Relaxed surfaces of TmFe6Sn6 (P6/mmm)

Miller indices refer to the conventional cell with roughly a = 5.4 Å, c = 8.9 Å. A slab's termination, or an adsorbate's site, needn't be the most stable one. Unless it was free, the lattice is the bulk crystal's, which may come from another functional.

A (0001) slab (24 Fe, 24 Sn and 4 Tm atoms), relaxed in r2SCAN:
52
Lattice="5.4023 0 0 0 9.3571 0 0 0 33.1718" pbc="T T F"
Sn 0 6.135 7.575
Sn 2.701 7.901 7.575
Sn 0 0.077 8.956
Sn 2.701 4.601 8.956
Fe 2.701 0.023 9.904
Fe 1.351 2.339 9.944
Fe 4.052 2.339 9.944
Fe 0 4.655 9.904
Fe 1.351 7.018 9.897
Fe 4.052 7.018 9.897
Tm 0 0.019 12.059
Sn 2.701 1.533 12.131
Sn 0 3.146 12.131
Tm 2.701 4.659 12.059
Sn 0 6.258 12.117
Sn 2.701 7.777 12.117
Fe 1.351 2.339 14.326
Fe 4.052 2.339 14.326
Fe 0 4.687 14.328
Fe 1.351 7.018 14.329
Fe 4.052 7.018 14.329
Fe 2.701 9.349 14.328
Sn 0 0 15.098
Sn 2.701 4.679 15.098
Sn 2.701 1.56 16.587
Sn 0 3.119 16.587
Sn 0 6.238 16.585
Sn 2.701 7.797 16.585
Sn 0 0 18.073
Sn 2.701 4.679 18.073
Fe 2.701 0.008 18.844
Fe 1.351 2.339 18.843
Fe 4.052 2.339 18.843
Fe 0 4.67 18.844
Fe 1.351 7.018 18.846
Fe 4.052 7.018 18.846
Sn 0 6.211 21.041
Sn 2.701 7.825 21.041
Sn 2.701 1.58 21.055
Sn 0 3.099 21.055
Tm 2.701 4.698 21.113
Tm 0 9.338 21.113
Fe 1.351 7.018 23.228
Fe 4.052 7.018 23.228
Fe 1.351 2.339 23.274
Fe 4.052 2.339 23.274
Fe 0 4.702 23.268
Fe 2.701 9.334 23.268
Sn 2.701 4.756 24.215
Sn 0 9.28 24.215
Sn 2.701 1.456 25.597
Sn 0 3.222 25.597

A (0001) slab (12 Fe, 12 Sn and 2 Tm atoms, net moment 0.6 μB), relaxed in r2SCAN with the first 13 atoms held:
26
Lattice="5.4023 0 0 -2.7012 4.6785 0 0 0 31.7005" pbc="T T F"
Tm 0 0 12.118
Sn 2.701 1.56 12.118
Sn 0 3.119 12.118
Fe 2.701 0 14.324
Fe -1.351 2.339 14.324
Fe 1.351 2.339 14.324
Sn 0 0 15.115
Sn 2.701 1.56 16.586
Sn 0 3.119 16.586
Sn 0 0 18.057
Fe 2.701 0 18.848
Fe -1.351 2.339 18.848
Fe 1.351 2.339 18.848
Sn 2.701 1.56 7.514
Sn 0 3.119 7.514
Sn 0 0 9.069
Fe 2.701 0 9.893
Fe -1.351 2.339 9.893
Fe 1.351 2.339 9.893
Sn 2.701 1.56 21.048
Sn 0 3.119 21.048
Tm 0 0 21.085
Fe 2.701 0 23.267
Fe -1.351 2.339 23.267
Fe 1.351 2.339 23.267
Sn 0 0 24.161

A (10-10) slab (18 Fe, 18 Sn and 3 Tm atoms), relaxed in r2SCAN with the first 13 atoms held:
39
Lattice="5.4023 0 0 0 8.9359 0 0 0 27.7761" pbc="T T F"
Sn 0 0 12.329
Sn 0 4.468 12.329
Fe 1.351 2.206 13.108
Fe 4.052 2.206 13.108
Fe 1.351 6.73 13.108
Fe 4.052 6.73 13.108
Sn 2.701 0 13.888
Sn 2.701 4.468 13.888
Tm 0 0 15.448
Fe 2.701 2.206 15.448
Sn 0 2.997 15.448
Sn 0 5.939 15.448
Fe 2.701 6.73 15.448
Sn 2.701 8.935 7.323
Sn 2.701 4.467 7.526
Fe 1.492 2.187 8.654
Fe 3.91 2.187 8.654
Fe 1.492 6.746 8.654
Fe 3.91 6.746 8.654
Sn 0 8.935 8.842
Sn 0 4.467 8.939
Tm 2.701 -0.001 10.605
Fe 0 2.189 10.747
Fe 0 6.746 10.747
Sn 2.701 3.041 10.872
Sn 2.701 5.894 10.872
Sn 2.701 8.935 16.994
Sn 2.701 4.466 17.085
Fe 1.371 2.198 17.756
Fe 4.031 2.198 17.756
Fe 1.372 6.733 17.757
Fe 4.031 6.733 17.757
Sn 0 4.465 18.65
Sn 0 8.933 18.651
Fe 0 2.229 19.873
Fe 0 6.701 19.873
Tm 2.701 8.929 20.08
Sn 2.701 2.984 20.269
Sn 2.701 5.942 20.27

A (10-11) slab (18 Fe, 18 Sn and 3 Tm atoms), relaxed in r2SCAN:
39
Lattice="5.4023 0 0 2.7012 10.0866 0 0 0 26.3695" pbc="T T F"
Sn 2.701 8.569 7.467
Sn 5.402 5.159 7.568
Sn 2.701 3.161 8.019
Fe 2.701 5.815 8.115
Fe 1.456 0.607 8.221
Fe 3.946 0.607 8.221
Tm 5.402 7.985 8.849
Sn 5.402 2.552 9.527
Fe 1.361 4.854 10.061
Fe 4.041 4.854 10.061
Fe 2.701 9.863 10.088
Sn 2.701 7.22 10.373
Sn 2.701 0.409 10.588
Sn 2.701 3.078 11.707
Sn 5.402 6.482 11.752
Fe 5.402 3.813 12.139
Fe 4.035 8.742 12.218
Fe 6.77 8.742 12.218
Sn 5.402 1.09 12.438
Tm 2.701 5.747 13.185
Sn 2.701 0.317 13.932
Fe 1.367 2.751 14.152
Fe 4.035 2.751 14.152
Fe 5.402 7.68 14.231
Sn 5.402 5.011 14.618
Sn 2.701 8.416 14.663
Sn 5.402 0.998 15.783
Sn 2.701 4.274 15.997
Fe 2.701 1.63 16.282
Fe 4.041 6.639 16.309
Fe 6.763 6.639 16.309
Sn 5.402 8.941 16.843
Tm 5.402 3.508 17.521
Fe 1.245 0.799 18.149
Fe 4.157 0.799 18.149
Fe 2.701 5.678 18.255
Sn 2.701 8.332 18.351
Sn 5.402 6.334 18.802
Sn 2.701 2.925 18.902

A (11-20) slab (24 Fe, 24 Sn and 4 Tm atoms), relaxed in r2SCAN:
52
Lattice="8.9359 0 0 0 9.3571 0 0 0 26.1046" pbc="T T F"
Fe 6.691 2.421 8.046
Fe 6.691 6.936 8.046
Sn 0.118 3.131 8.675
Sn 0.118 6.226 8.675
Sn 5.747 0 8.837
Sn 4.335 3.129 8.812
Sn 4.335 6.228 8.812
Sn 2.828 0 9.037
Tm 8.733 0 8.971
Fe 6.735 4.679 9.158
Fe 2.165 4.679 9.343
Fe 6.732 2.349 10.414
Fe 2.16 2.431 10.387
Fe 2.16 6.926 10.387
Fe 6.732 7.009 10.414
Fe 6.711 0 11.63
Sn 4.437 1.569 11.588
Tm 8.934 4.679 11.559
Sn 4.437 7.789 11.588
Sn 8.928 1.551 11.677
Sn 5.891 4.679 11.723
Sn 8.928 7.806 11.677
Fe 2.185 0 11.772
Sn 3.027 4.679 11.838
Fe 2.205 2.315 13.033
Fe 2.205 7.042 13.033
Fe 6.732 2.363 13.07
Fe 6.732 6.994 13.07
Sn 5.909 0 14.266
Fe 6.752 4.679 14.332
Sn 3.045 0 14.381
Sn 0.009 3.127 14.427
Sn 0.009 6.23 14.427
Tm 0.003 0 14.544
Sn 4.5 3.11 14.516
Fe 2.225 4.679 14.474
Sn 4.5 6.247 14.516
Fe 6.777 2.247 15.717
Fe 2.205 2.33 15.69
Fe 2.205 7.027 15.69
Fe 6.777 7.11 15.717
Fe 6.772 0 16.761
Fe 2.202 0 16.946
Tm 0.204 4.679 17.133
Sn 6.109 4.679 17.067
Sn 4.601 1.55 17.292
Sn 3.19 4.679 17.267
Sn 4.601 7.808 17.292
Sn 8.819 1.547 17.429
Sn 8.819 7.81 17.429
Fe 2.245 2.258 18.058
Fe 2.245 7.099 18.058

A (20-21) slab (30 Fe, 30 Sn and 5 Tm atoms, net moment 0.3 μB), relaxed in r2SCAN with the first 26 atoms held:
65
Lattice="5.4023 0 0 2.7012 18.4741 0 0 0 26.2379" pbc="T T F"
Sn 2.701 8.25 11.422
Sn 5.402 14.39 11.417
Fe 1.351 5.918 11.617
Fe 4.052 5.918 11.617
Fe 2.701 15.155 11.617
Sn 5.402 3.532 11.799
Tm 5.402 17.289 12.176
Sn 2.701 12.572 12.553
Fe 5.402 0.949 12.735
Fe 4.052 10.186 12.735
Fe 6.753 10.186 12.735
Sn 2.701 1.714 12.935
Sn 5.402 7.855 12.93
Sn 2.701 4.561 13.68
Sn 2.701 16.894 13.685
Fe 5.402 5.326 13.88
Fe 4.052 14.563 13.88
Fe 6.753 14.563 13.88
Sn 5.402 12.177 14.062
Tm 2.701 7.46 14.439
Sn 5.402 2.743 14.816
Fe 1.351 0.357 14.998
Fe 4.052 0.357 14.998
Fe 5.402 9.594 14.998
Sn 2.701 10.359 15.198
Sn 5.402 16.499 15.193
Tm 5.402 0.063 7.814
Sn 5.402 13.702 7.927
Sn 2.701 8.977 8.235
Sn 5.402 2.917 8.302
Fe 2.701 1.956 8.493
Fe 4.158 11.2 8.475
Fe 6.647 11.2 8.475
Sn 5.402 17.881 8.849
Sn 5.402 5.711 9.095
Sn 2.701 13.381 9.319
Fe 2.701 6.547 9.498
Fe 4.019 15.698 9.459
Fe 6.786 15.698 9.459
Tm 5.402 8.666 9.751
Sn 2.701 3.974 10.119
Fe 1.343 1.479 10.495
Fe 4.059 1.479 10.495
Fe 2.701 10.787 10.5
Sn 2.701 17.653 10.682
Sn 5.402 11.557 10.803
Sn 2.701 13.206 15.822
Fe 1.383 4.785 16.05
Fe 4.02 4.785 16.05
Fe 5.402 13.978 16.122
Sn 5.402 7.051 16.182
Sn 2.701 2.288 16.479
Tm 2.701 16.124 16.865
Fe 1.385 9.112 17.131
Fe 4.017 9.112 17.131
Fe 5.402 18.213 17.116
Sn 5.402 11.401 17.293
Sn 5.402 0.661 17.537
Sn 2.701 6.808 17.713
Fe 2.701 4.284 18.089
Sn 5.402 3.648 18.243
Fe 3.951 13.592 18.15
Fe 6.853 13.592 18.15
Sn 5.402 15.816 18.388
Sn 2.701 11.118 18.688

A (10-10) slab (36 Fe, 36 Sn and 6 Tm atoms, net moment 0.3 μB), relaxed in r2SCAN:
78
Lattice="5.4023 0 0 0 17.8718 0 0 0 29.3356" pbc="T T F"
Sn 0 3.137 7.501
Sn 0 6.184 7.626
Tm 0 0.245 7.81
Fe 2.701 2.065 7.945
Fe 2.701 6.746 7.943
Sn 2.701 9.127 8.862
Sn 2.701 4.417 9.02
Sn 2.701 17.566 8.955
Sn 2.701 13.427 9.093
Fe 1.344 2.119 10.001
Fe 4.058 2.119 10.001
Fe 1.402 6.748 10.052
Fe 4 6.748 10.052
Fe 1.352 15.663 10.212
Fe 4.05 15.663 10.212
Fe 1.493 11.153 10.252
Fe 3.91 11.153 10.252
Sn 0 8.971 10.438
Sn 0 13.387 10.493
Sn 0 4.46 10.574
Sn 0 17.831 10.827
Tm 2.701 8.919 12.118
Fe 0 2.184 12.331
Sn 2.701 2.997 12.262
Sn 2.701 5.895 12.308
Fe 0 6.753 12.264
Fe 0 11.136 12.317
Tm 2.701 17.853 12.322
Sn 2.701 14.827 12.432
Fe 0 15.648 12.44
Sn 2.701 11.966 12.494
Sn 0 4.462 13.773
Sn 0 8.939 13.794
Sn 0 13.383 13.883
Sn 0 17.863 13.98
Fe 1.377 2.194 14.597
Fe 4.026 2.194 14.597
Fe 1.346 6.723 14.591
Fe 4.057 6.723 14.591
Fe 1.325 11.13 14.739
Fe 4.078 11.13 14.739
Fe 1.355 15.659 14.745
Fe 4.047 15.659 14.745
Sn 2.701 8.927 15.356
Sn 2.701 0.003 15.541
Sn 2.701 4.447 15.453
Sn 2.701 13.398 15.563
Sn 0 3.03 16.842
Sn 0 5.891 16.904
Fe 2.701 6.713 16.896
Fe 2.701 2.2 17.018
Tm 0 8.917 17.013
Fe 2.701 11.12 17.005
Sn 0 14.831 17.028
Sn 0 11.932 17.074
Fe 2.701 15.689 17.072
Tm 0 17.855 17.218
Sn 2.701 8.895 18.509
Sn 2.701 4.451 18.843
Sn 2.701 13.395 18.762
Sn 2.701 0.035 18.897
Fe 1.208 2.217 19.084
Fe 4.194 2.217 19.084
Fe 1.349 6.727 19.124
Fe 4.053 6.727 19.124
Fe 1.357 11.055 19.335
Fe 4.045 11.055 19.335
Fe 1.299 15.684 19.284
Fe 4.103 15.684 19.284
Sn 0 4.491 20.243
Sn 0 13.353 20.316
Sn 0 8.63 20.381
Sn 0 0.191 20.473
Fe 0 11.001 21.39
Fe 0 15.682 21.393
Tm 2.701 9.181 21.525
Sn 2.701 15.12 21.71
Sn 2.701 12.073 21.835
